Relaxed structures from a DFT study of HF adsorbed on bare Ru(10-10)

They can include metastable forms and reference structures, such as a clean host or a free molecule. Learned potentials proposed many of the starting structures, and made any amorphous part.

A slab (FHRu64), relaxed in r2SCAN+rVV10 with the first 32 atoms held:
66
Lattice="10.788 0 0 -5.394 8.5036 0 0 0 25" pbc="T T F"
Ru 0 1.063 5
Ru 2.697 1.063 5
Ru 5.394 1.063 5
Ru 8.091 1.063 5
Ru -2.697 5.315 5
Ru 0 5.315 5
Ru 2.697 5.315 5
Ru 5.394 5.315 5
Ru -1.349 3.189 5.779
Ru 1.349 3.189 5.779
Ru 4.045 3.189 5.779
Ru 6.743 3.189 5.779
Ru -4.045 7.441 5.779
Ru -1.349 7.441 5.779
Ru 1.349 7.441 5.779
Ru 4.045 7.441 5.779
Ru 1.349 1.063 7.336
Ru 4.045 1.063 7.336
Ru 6.743 1.063 7.336
Ru 9.44 1.063 7.336
Ru -1.349 5.315 7.336
Ru 1.349 5.315 7.336
Ru 4.045 5.315 7.336
Ru 6.743 5.315 7.336
Ru 0 3.189 8.114
Ru 2.697 3.189 8.114
Ru 5.394 3.189 8.114
Ru 8.091 3.189 8.114
Ru -2.697 7.441 8.114
Ru 0 7.441 8.114
Ru 2.697 7.441 8.114
Ru 5.394 7.441 8.114
Ru -0.001 1.065 9.704
Ru 2.697 1.061 9.701
Ru 5.396 1.065 9.704
Ru 8.091 1.062 9.704
Ru -2.697 5.316 9.704
Ru 0 5.316 9.702
Ru 2.697 5.316 9.703
Ru 5.394 5.316 9.702
Ru -1.351 3.188 10.471
Ru 1.348 3.186 10.47
Ru 4.046 3.186 10.47
Ru 6.745 3.188 10.471
Ru -4.05 7.44 10.478
Ru -1.344 7.44 10.478
Ru 1.35 7.439 10.482
Ru 4.045 7.439 10.482
Ru 1.351 1.067 12.018
Ru 4.043 1.067 12.018
Ru 6.741 1.063 12.016
Ru 9.441 1.063 12.016
Ru -1.35 5.311 12.017
Ru 1.342 5.306 12.008
Ru 4.052 5.306 12.008
Ru 6.744 5.311 12.017
Ru 0.002 3.19 12.691
Ru 2.697 3.194 12.691
Ru 5.393 3.19 12.691
Ru 8.091 3.185 12.69
Ru -2.697 7.439 12.685
Ru -0.015 7.445 12.686
Ru 2.697 7.441 12.71
Ru 5.409 7.445 12.686
H 2.694 5.693 14.523
F 2.694 6.551 14.93

A slab (FHRu64), relaxed in r2SCAN+rVV10 with the first 32 atoms held:
66
Lattice="10.788 0 0 -5.394 8.5036 0 0 0 25" pbc="T T F"
Ru 0 1.063 5
Ru 2.697 1.063 5
Ru 5.394 1.063 5
Ru 8.091 1.063 5
Ru -2.697 5.315 5
Ru 0 5.315 5
Ru 2.697 5.315 5
Ru 5.394 5.315 5
Ru -1.349 3.189 5.779
Ru 1.349 3.189 5.779
Ru 4.045 3.189 5.779
Ru 6.743 3.189 5.779
Ru -4.045 7.441 5.779
Ru -1.349 7.441 5.779
Ru 1.349 7.441 5.779
Ru 4.045 7.441 5.779
Ru 1.349 1.063 7.336
Ru 4.045 1.063 7.336
Ru 6.743 1.063 7.336
Ru 9.44 1.063 7.336
Ru -1.349 5.315 7.336
Ru 1.349 5.315 7.336
Ru 4.045 5.315 7.336
Ru 6.743 5.315 7.336
Ru 0 3.189 8.114
Ru 2.697 3.189 8.114
Ru 5.394 3.189 8.114
Ru 8.091 3.189 8.114
Ru -2.697 7.441 8.114
Ru 0 7.441 8.114
Ru 2.697 7.441 8.114
Ru 5.394 7.441 8.114
Ru 0.001 1.065 9.704
Ru 2.697 1.062 9.704
Ru 5.393 1.065 9.704
Ru 8.091 1.061 9.701
Ru -2.697 5.316 9.703
Ru 0 5.316 9.702
Ru 2.697 5.316 9.704
Ru 5.394 5.316 9.702
Ru -1.349 3.186 10.47
Ru 1.351 3.188 10.471
Ru 4.043 3.188 10.471
Ru 6.742 3.186 10.47
Ru -4.045 7.439 10.481
Ru -1.349 7.439 10.482
Ru 1.344 7.44 10.478
Ru 4.05 7.44 10.478
Ru 1.347 1.063 12.016
Ru 4.047 1.063 12.016
Ru 6.745 1.067 12.018
Ru 9.437 1.067 12.018
Ru -1.342 5.306 12.008
Ru 1.35 5.311 12.017
Ru 4.044 5.311 12.017
Ru 6.736 5.306 12.008
Ru -0.002 3.19 12.691
Ru 2.697 3.185 12.69
Ru 5.396 3.19 12.691
Ru 8.091 3.194 12.691
Ru -2.697 7.441 12.71
Ru 0.015 7.445 12.686
Ru 2.697 7.439 12.685
Ru 5.379 7.445 12.686
H -2.704 5.698 14.523
F -2.702 6.557 14.931

A slab (FHRu64), relaxed in r2SCAN+rVV10 with the first 32 atoms held:
66
Lattice="10.788 0 0 -5.394 8.5036 0 0 0 25" pbc="T T F"
Ru 0 1.063 5
Ru 2.697 1.063 5
Ru 5.394 1.063 5
Ru 8.091 1.063 5
Ru -2.697 5.315 5
Ru 0 5.315 5
Ru 2.697 5.315 5
Ru 5.394 5.315 5
Ru -1.349 3.189 5.779
Ru 1.349 3.189 5.779
Ru 4.045 3.189 5.779
Ru 6.743 3.189 5.779
Ru -4.045 7.441 5.779
Ru -1.349 7.441 5.779
Ru 1.349 7.441 5.779
Ru 4.045 7.441 5.779
Ru 1.349 1.063 7.336
Ru 4.045 1.063 7.336
Ru 6.743 1.063 7.336
Ru 9.44 1.063 7.336
Ru -1.349 5.315 7.336
Ru 1.349 5.315 7.336
Ru 4.045 5.315 7.336
Ru 6.743 5.315 7.336
Ru 0 3.189 8.114
Ru 2.697 3.189 8.114
Ru 5.394 3.189 8.114
Ru 8.091 3.189 8.114
Ru -2.697 7.441 8.114
Ru 0 7.441 8.114
Ru 2.697 7.441 8.114
Ru 5.394 7.441 8.114
Ru 0 1.062 9.703
Ru 2.697 1.062 9.702
Ru 5.394 1.062 9.704
Ru 8.091 1.062 9.702
Ru -2.698 5.313 9.704
Ru 0 5.317 9.701
Ru 2.698 5.313 9.704
Ru 5.394 5.316 9.704
Ru -1.349 3.192 10.47
Ru 1.348 3.192 10.47
Ru 4.048 3.19 10.471
Ru 6.74 3.19 10.471
Ru -4.047 7.443 10.482
Ru -1.353 7.441 10.478
Ru 1.353 7.441 10.478
Ru 4.047 7.443 10.482
Ru 1.355 1.072 12.008
Ru 4.047 1.067 12.017
Ru 6.741 1.067 12.017
Ru 9.433 1.072 12.008
Ru -1.345 5.311 12.018
Ru 1.345 5.311 12.018
Ru 4.044 5.315 12.016
Ru 6.744 5.315 12.016
Ru 0 3.184 12.691
Ru 2.696 3.188 12.691
Ru 5.394 3.193 12.69
Ru 8.092 3.188 12.691
Ru -2.682 7.437 12.686
Ru 0 7.443 12.685
Ru 2.682 7.437 12.686
Ru 5.394 7.44 12.71
H -0.008 0.676 14.529
F 5.388 8.32 14.933

A slab (FHRu64), relaxed in rev-vdW-DF2 with the first 32 atoms held:
66
Lattice="10.8452 0 0 -5.4226 8.5487 0 0 0 25.1325" pbc="T T F"
Ru 0 1.069 5.027
Ru 2.711 1.069 5.027
Ru 5.423 1.069 5.027
Ru 8.134 1.069 5.027
Ru -2.711 5.343 5.027
Ru 0 5.343 5.027
Ru 2.711 5.343 5.027
Ru 5.423 5.343 5.027
Ru -1.356 3.206 5.81
Ru 1.356 3.206 5.81
Ru 4.066 3.206 5.81
Ru 6.779 3.206 5.81
Ru -4.066 7.48 5.81
Ru -1.356 7.48 5.81
Ru 1.356 7.48 5.81
Ru 4.066 7.48 5.81
Ru 1.356 1.069 7.375
Ru 4.066 1.069 7.375
Ru 6.779 1.069 7.375
Ru 9.49 1.069 7.375
Ru -1.356 5.343 7.375
Ru 1.356 5.343 7.375
Ru 4.066 5.343 7.375
Ru 6.779 5.343 7.375
Ru 0 3.206 8.157
Ru 2.711 3.206 8.157
Ru 5.423 3.206 8.157
Ru 8.134 3.206 8.157
Ru -2.711 7.48 8.157
Ru 0 7.48 8.157
Ru 2.711 7.48 8.157
Ru 5.423 7.48 8.157
Ru 2.711 1.067 9.748
Ru -2.711 5.344 9.75
Ru 0 5.344 9.748
Ru 2.711 5.344 9.75
Ru 5.423 5.344 9.748
Ru -0.001 1.07 9.75
Ru 5.424 1.07 9.75
Ru 8.134 1.068 9.751
Ru -1.357 3.205 10.521
Ru 1.355 3.203 10.52
Ru 4.067 3.203 10.52
Ru 6.78 3.205 10.521
Ru -4.072 7.48 10.526
Ru -1.351 7.48 10.527
Ru 1.357 7.479 10.531
Ru 4.066 7.479 10.532
Ru 1.359 1.073 12.077
Ru 4.064 1.073 12.077
Ru 6.777 1.069 12.075
Ru 9.491 1.069 12.075
Ru -1.357 5.339 12.076
Ru 1.349 5.335 12.067
Ru 4.074 5.335 12.067
Ru 6.78 5.339 12.076
Ru 0.001 3.207 12.756
Ru 2.711 3.211 12.756
Ru 5.422 3.207 12.756
Ru 8.134 3.202 12.755
Ru -2.711 7.479 12.75
Ru -0.015 7.485 12.752
Ru 2.711 7.48 12.773
Ru 5.438 7.485 12.752
H 2.716 5.656 14.554
F 2.714 6.494 15.03

A slab (FHRu64), relaxed in vdW-DF2 with the first 32 atoms held:
66
Lattice="11.1785 0 0 -5.5893 8.8114 0 0 0 25.905" pbc="T T F"
Ru 0 1.101 5.181
Ru 2.795 1.101 5.181
Ru 5.589 1.101 5.181
Ru 8.384 1.101 5.181
Ru -2.795 5.507 5.181
Ru 0 5.507 5.181
Ru 2.795 5.507 5.181
Ru 5.589 5.507 5.181
Ru -1.398 3.304 5.988
Ru 1.398 3.304 5.988
Ru 4.191 3.304 5.988
Ru 6.987 3.304 5.988
Ru -4.191 7.71 5.988
Ru -1.398 7.71 5.988
Ru 1.398 7.71 5.988
Ru 4.191 7.71 5.988
Ru 1.398 1.101 7.602
Ru 4.191 1.101 7.602
Ru 6.987 1.101 7.602
Ru 9.782 1.101 7.602
Ru -1.398 5.507 7.602
Ru 1.398 5.507 7.602
Ru 4.191 5.507 7.602
Ru 6.987 5.507 7.602
Ru 0 3.304 8.408
Ru 2.795 3.304 8.408
Ru 5.589 3.304 8.408
Ru 8.384 3.304 8.408
Ru -2.795 7.71 8.408
Ru 0 7.71 8.408
Ru 2.795 7.71 8.408
Ru 5.589 7.71 8.408
Ru 2.795 1.099 10.049
Ru 0 5.508 10.049
Ru 5.589 5.508 10.049
Ru -0.002 1.103 10.051
Ru 5.591 1.103 10.051
Ru 8.384 1.101 10.052
Ru -2.795 5.509 10.051
Ru 2.795 5.508 10.051
Ru -1.399 3.304 10.842
Ru 1.397 3.302 10.841
Ru 4.193 3.302 10.841
Ru 6.988 3.304 10.842
Ru -4.197 7.71 10.848
Ru -1.392 7.71 10.848
Ru 1.4 7.709 10.855
Ru 4.189 7.709 10.855
Ru 1.4 1.105 12.458
Ru 4.189 1.105 12.457
Ru 6.985 1.105 12.456
Ru 9.783 1.105 12.457
Ru -1.398 5.504 12.457
Ru 1.391 5.499 12.451
Ru 4.198 5.499 12.451
Ru 6.987 5.504 12.457
Ru 0.001 3.305 13.147
Ru 2.795 3.307 13.147
Ru 5.588 3.305 13.147
Ru 8.384 3.302 13.147
Ru -2.795 7.708 13.141
Ru -0.014 7.714 13.141
Ru 5.603 7.714 13.141
Ru 2.795 7.706 13.155
H 2.786 5.888 15.272
F 2.789 6.749 15.672

A slab (FHRu64), relaxed in RPBE with the first 32 atoms held:
66
Lattice="10.939 0 0 -5.4695 8.6226 0 0 0 25.35" pbc="T T F"
Ru 0 1.078 5.07
Ru 2.735 1.078 5.07
Ru 5.47 1.078 5.07
Ru 8.204 1.078 5.07
Ru -2.735 5.389 5.07
Ru 0 5.389 5.07
Ru 2.735 5.389 5.07
Ru 5.47 5.389 5.07
Ru -1.368 3.234 5.86
Ru 1.368 3.234 5.86
Ru 4.102 3.234 5.86
Ru 6.837 3.234 5.86
Ru -4.102 7.545 5.86
Ru -1.368 7.545 5.86
Ru 1.368 7.545 5.86
Ru 4.102 7.545 5.86
Ru 1.368 1.078 7.439
Ru 4.102 1.078 7.439
Ru 6.837 1.078 7.439
Ru 9.572 1.078 7.439
Ru -1.368 5.389 7.439
Ru 1.368 5.389 7.439
Ru 4.102 5.389 7.439
Ru 6.837 5.389 7.439
Ru 0 3.234 8.228
Ru 2.735 3.234 8.228
Ru 5.47 3.234 8.228
Ru 8.204 3.234 8.228
Ru -2.735 7.545 8.228
Ru 0 7.545 8.228
Ru 2.735 7.545 8.228
Ru 5.47 7.545 8.228
Ru 0 1.078 9.835
Ru 2.735 1.078 9.836
Ru 5.47 1.078 9.835
Ru 8.204 1.078 9.835
Ru -2.735 5.389 9.835
Ru 0.001 5.389 9.835
Ru 2.735 5.389 9.836
Ru 5.469 5.389 9.835
Ru -1.367 3.234 10.617
Ru 1.367 3.233 10.618
Ru 4.102 3.234 10.618
Ru 6.836 3.234 10.617
Ru -4.103 7.545 10.616
Ru -1.367 7.545 10.616
Ru 1.367 7.545 10.617
Ru 4.102 7.545 10.618
Ru 1.365 1.077 12.181
Ru 4.104 1.077 12.181
Ru 6.835 1.079 12.181
Ru 9.574 1.079 12.181
Ru -1.368 5.389 12.181
Ru 1.367 5.39 12.183
Ru 4.102 5.39 12.183
Ru 6.837 5.389 12.181
Ru -0.001 3.236 12.86
Ru 2.735 3.226 12.858
Ru 5.47 3.236 12.86
Ru 8.204 3.234 12.859
Ru -2.735 7.545 12.859
Ru 0 7.543 12.86
Ru 5.47 7.543 12.86
Ru 2.735 7.553 12.858
H 2.728 5.385 14.873
F 2.728 5.362 15.819
